Relaxed structures from a DFT study of these cases:
- As in place of one Si atom in the top plane of the Si-terminated CoSi2(111) surface
- As in place of one Si atom 1.5 Å below the Si-terminated CoSi2(111) surface
- As in place of one Si atom 4.5 Å below the Si-terminated CoSi2(111) surface
- As in place of one Si atom 6.1 Å below the Si-terminated CoSi2(111) surface

They can include metastable forms, forms that only their symmetry keeps from distorting, and reference structures, such as a clean host or a free molecule. Many lattices were held, and may come from another functional. Learned potentials proposed many of the starting structures, and made any amorphous part.

A slab (1 As, 16 Co and 31 Si atoms), relaxed in rev-vdW-DF2 with the first 12 atoms held:
48
Lattice="7.5604 0 0 -3.7802 6.5475 0 0 0 24.3" pbc="T T F"
Si 0 2.183 5.5
Si 3.78 2.183 5.5
Si -1.89 5.456 5.5
Si 1.89 5.456 5.5
Co 1.89 1.091 6.272
Co 5.67 1.091 6.272
Co 0 4.365 6.272
Co 3.78 4.365 6.272
Si 0 0 7.043
Si 3.78 0 7.043
Si -1.89 3.274 7.043
Si 1.89 3.274 7.043
Si 1.892 1.09 8.564
Si 5.668 1.09 8.564
Si 0 4.367 8.564
Si 3.78 4.365 8.565
Co 3.78 0 9.356
Co -1.891 3.274 9.366
Co 1.891 3.274 9.366
Co -3.78 6.547 9.366
Si 0 2.182 10.131
Si 3.78 2.178 10.135
Si -1.886 5.459 10.135
Si 1.886 5.459 10.135
Si 0 0.001 11.678
Si 3.78 0 11.662
Si -1.889 3.273 11.678
Si 1.888 3.273 11.678
Co 0 2.182 12.444
Co 3.78 2.182 12.449
Co -1.891 5.456 12.449
Co 1.89 5.456 12.449
Si 1.884 1.094 13.233
Si 5.674 1.094 13.233
Si -0.001 4.36 13.233
Si 3.779 4.365 13.231
Si 3.779 2.189 14.746
Si -1.897 5.453 14.746
Si 1.894 5.454 14.746
Si -0.002 2.183 14.765
Co 1.898 1.086 15.544
Co 5.659 1.086 15.544
Co -0.002 4.377 15.544
Co 3.778 4.365 15.553
Si -0.002 0.006 16.183
Si -1.887 3.271 16.184
Si 1.883 3.271 16.183
As 3.778 0 16.453

A slab (1 As, 16 Co and 31 Si atoms), relaxed in rev-vdW-DF2 with the first 12 atoms held:
48
Lattice="7.5604 0 0 -3.7802 6.5475 0 0 0 24.3" pbc="T T F"
Si 0 2.183 5.5
Si 3.78 2.183 5.5
Si -1.89 5.456 5.5
Si 1.89 5.456 5.5
Co 1.89 1.091 6.272
Co 5.67 1.091 6.272
Co 0 4.365 6.272
Co 3.78 4.365 6.272
Si 0 0 7.043
Si 3.78 0 7.043
Si -1.89 3.274 7.043
Si 1.89 3.274 7.043
Si 1.89 1.089 8.564
Si 5.67 1.091 8.567
Si -0.002 4.366 8.564
Si 3.783 4.366 8.564
Co 0.001 0 9.364
Co 3.78 0 9.364
Co -1.89 3.275 9.364
Co 1.89 3.274 9.358
Si 0 2.182 10.128
Si 3.781 2.182 10.128
Si -1.89 5.456 10.142
Si 1.89 5.457 10.128
Si 0.001 -0.001 11.675
Si 3.779 -0.001 11.675
Si -1.89 3.275 11.675
Si 1.89 3.274 11.664
Co -0.003 2.181 12.442
Co 3.783 2.181 12.442
Co -1.89 5.456 12.443
Co 1.89 5.46 12.442
Si 1.89 1.134 13.219
Si 5.67 1.091 13.235
Si 0.037 4.344 13.219
Si 3.743 4.344 13.219
Si -0.002 2.181 14.769
Si 3.782 2.181 14.769
As -1.891 5.456 14.774
Si 1.89 5.459 14.769
Co 5.67 1.091 15.539
Co 1.89 1.101 15.564
Co 0.008 4.36 15.563
Co 3.771 4.36 15.563
Si 1.89 3.274 16.223
Si 3.823 0.026 16.302
Si 7.516 0.026 16.302
Si 5.67 3.224 16.302

A slab (1 As, 16 Co and 31 Si atoms), relaxed in rev-vdW-DF2 with the first 12 atoms held:
48
Lattice="7.5604 0 0 -3.7802 6.5475 0 0 0 24.3" pbc="T T F"
Si 0 2.183 5.5
Si 3.78 2.183 5.5
Si -1.89 5.456 5.5
Si 1.89 5.456 5.5
Co 1.89 1.091 6.272
Co 5.67 1.091 6.272
Co 0 4.365 6.272
Co 3.78 4.365 6.272
Si 0 0 7.043
Si 3.78 0 7.043
Si -1.89 3.274 7.043
Si 1.89 3.274 7.043
Si 1.892 1.092 8.564
Si 5.669 1.092 8.564
Si 0 4.365 8.556
Si 3.78 4.363 8.564
Co 0 0 9.359
Co 3.781 0.007 9.364
Co 1.896 3.27 9.364
Co 5.665 3.27 9.364
Si 0 2.227 10.105
Si 3.78 2.182 10.138
Si -1.85 5.434 10.105
Si 1.851 5.434 10.105
Si 3.781 0 11.684
Si 1.892 3.272 11.684
Si 5.67 3.272 11.684
As -3.779 6.546 11.681
Co 3.781 2.182 12.449
Co 0.001 2.191 12.454
Co -1.881 5.451 12.454
Co 1.883 5.451 12.454
Si 1.929 1.113 13.29
Si 5.633 1.113 13.29
Si 3.781 4.32 13.29
Si 0.001 4.364 13.251
Si 0.001 2.181 14.781
Si 3.781 2.182 14.799
Si -1.889 5.456 14.782
Si 1.891 5.456 14.782
Co 1.89 1.09 15.57
Co 5.672 1.09 15.57
Co 0.001 4.364 15.554
Co 3.781 4.366 15.57
Si 0.001 0 16.262
Si -1.884 3.277 16.256
Si 1.885 3.277 16.256
Si 0.001 6.54 16.256

A slab (1 As, 16 Co and 31 Si atoms), relaxed in rev-vdW-DF2 with the first 12 atoms held:
48
Lattice="7.5604 0 0 -3.7802 6.5475 0 0 0 24.3" pbc="T T F"
Si 0 2.183 5.5
Si 3.78 2.183 5.5
Si -1.89 5.456 5.5
Si 1.89 5.456 5.5
Co 1.89 1.091 6.272
Co 5.67 1.091 6.272
Co 0 4.365 6.272
Co 3.78 4.365 6.272
Si 0 0 7.043
Si 3.78 0 7.043
Si -1.89 3.274 7.043
Si 1.89 3.274 7.043
Si 5.67 1.136 8.542
Si -0.039 4.343 8.542
Si 3.818 4.343 8.542
Si 1.89 1.091 8.569
Co 0.009 0.006 9.376
Co 3.77 0.006 9.376
Co -1.891 3.274 9.393
Co 1.89 3.263 9.376
As 1.89 5.456 10.147
Si 0 2.182 10.151
Si 3.779 2.182 10.151
Si -1.891 5.457 10.151
Si 0.039 0.023 11.728
Si 3.739 0.023 11.728
Si 1.889 3.227 11.728
Si 5.669 3.274 11.703
Co -0.006 2.185 12.47
Co 3.783 2.185 12.471
Co -1.892 5.452 12.471
Co 1.889 5.456 12.467
Si 1.889 1.092 13.277
Si 5.669 1.092 13.26
Si -0.002 4.365 13.26
Si 3.779 4.365 13.26
Si -0.003 2.183 14.791
Si 3.777 2.183 14.792
Si -1.893 5.457 14.792
Si 1.888 5.457 14.78
Co 1.887 1.092 15.571
Co 5.667 1.089 15.558
Co -0.001 4.367 15.558
Co 3.775 4.367 15.559
Si 5.668 3.274 16.249
Si 3.778 0 16.255
Si 7.556 0 16.255
Si 1.887 3.276 16.256
